Relaxed structures from a DFT study of a free-standing (001) film of 4 cation layers cut from monoclinic (P21/c) ZrO2; with 2 H2O taken up on each face per 27 Å² cell

They can include metastable forms, forms that only their symmetry keeps from distorting, and reference structures, such as a clean host or a free molecule. Many lattices were held, and may come from another functional. Learned potentials proposed many of the starting structures, and made any amorphous part.

A film (8 H, 20 O and 8 Zr atoms), relaxed in r2SCAN+rVV10:
36
Lattice="5.1297 0 0 0 5.2336 0 0 0 26.3" pbc="T T F"
O 2.313 1.231 6.995
H 4.342 4.008 7.03
H 1.348 1.347 7.086
H 2.717 2.116 7.081
O 3.906 3.774 7.855
O 4.743 1.205 8.167
H 0.646 5.154 8.405
O 1.277 4.427 8.665
Zr 3.144 0.262 9.001
Zr 0.103 2.777 9.392
O 1.903 1.801 9.659
O 3.691 4.005 10.397
O 4.171 1.302 10.683
O 0.856 3.475 11.343
Zr 2.586 2.422 11.629
Zr 4.828 5.013 12.052
O 1.434 0.869 12.317
O 3.259 3.894 13.022
O 3.744 1.356 13.277
O 0.439 4.381 13.983
Zr 2.175 0.237 14.248
Zr 4.416 2.829 14.671
O 1.018 1.775 14.956
O 2.832 3.946 15.617
O 3.312 1.242 15.903
O 5.1 3.446 16.641
Zr 1.771 2.469 16.908
Zr 3.859 4.984 17.299
O 0.598 0.82 17.633
H 1.229 0.093 17.894
O 2.261 4.041 18.133
O 3.099 1.473 18.444
H 4.294 3.131 19.22
H 0.531 3.904 19.212
H 2.666 1.241 19.271
O 4.695 4.017 19.305

A film (8 H, 20 O and 8 Zr atoms), relaxed in r2SCAN+rVV10:
36
Lattice="5.1297 0 0 0 5.2336 0 0 0 26.3" pbc="T T F"
O 2.312 1.217 6.987
H 4.344 3.998 7.021
H 1.347 1.332 7.083
H 2.715 2.103 7.071
O 3.909 3.766 7.848
O 4.748 1.198 8.156
H 0.648 5.149 8.402
O 1.278 4.422 8.665
Zr 3.149 0.254 8.992
Zr 0.107 2.769 9.384
O 1.91 1.796 9.647
O 3.695 3.997 10.389
O 4.176 1.292 10.67
O 0.856 3.456 11.34
Zr 2.59 2.407 11.619
Zr 4.836 5.006 12.04
O 1.447 0.847 12.297
O 3.262 3.884 13.016
O 3.751 1.349 13.266
O 0.443 4.379 13.971
Zr 2.188 0.215 14.241
Zr 4.406 2.838 14.659
O 1.029 1.769 14.933
O 2.856 3.963 15.629
O 3.334 1.252 15.884
O 0.005 3.466 16.61
Zr 1.734 2.365 16.885
Zr 4.007 5.05 17.267
O 0.606 0.822 17.559
H 1.569 4.799 17.966
O 2.208 4.055 18.177
O 3.122 1.498 18.449
H 2.638 1.213 19.232
H 4.172 3.073 19.167
H 0.424 3.801 19.313
O 4.594 3.95 19.293

A film (8 H, 20 O and 8 Zr atoms), relaxed in r2SCAN+rVV10:
36
Lattice="5.1297 0 0 0 5.2336 0 0 0 26.3" pbc="T T F"
O 2.411 1.272 7.001
H 1.451 1.422 6.984
H 2.833 2.149 7.127
H 4.37 4.009 7.062
O 3.885 3.725 7.843
O 4.8 1.168 8.112
H 0.309 0.425 8.326
O 1.271 4.401 8.733
Zr 3.001 0.172 9.023
Zr 0.143 2.859 9.408
O 1.872 1.757 9.68
O 3.672 3.971 10.408
O 4.151 1.26 10.659
O 0.846 3.449 11.359
Zr 2.598 2.38 11.631
Zr 4.819 5.01 12.047
O 1.437 0.834 12.312
O 3.252 3.872 13.028
O 3.743 1.339 13.272
O 0.428 4.378 13.987
Zr 2.174 0.202 14.252
Zr 4.397 2.832 14.668
O 1.019 1.764 14.94
O 2.844 3.953 15.64
O 3.323 1.243 15.89
O 5.123 3.458 16.619
Zr 1.724 2.359 16.891
Zr 3.996 5.044 17.275
O 0.595 0.815 17.565
H 1.557 4.793 17.972
O 2.195 4.049 18.186
O 3.111 1.492 18.455
H 2.625 1.208 19.237
H 4.161 3.065 19.17
H 0.413 3.793 19.316
O 4.583 3.942 19.298
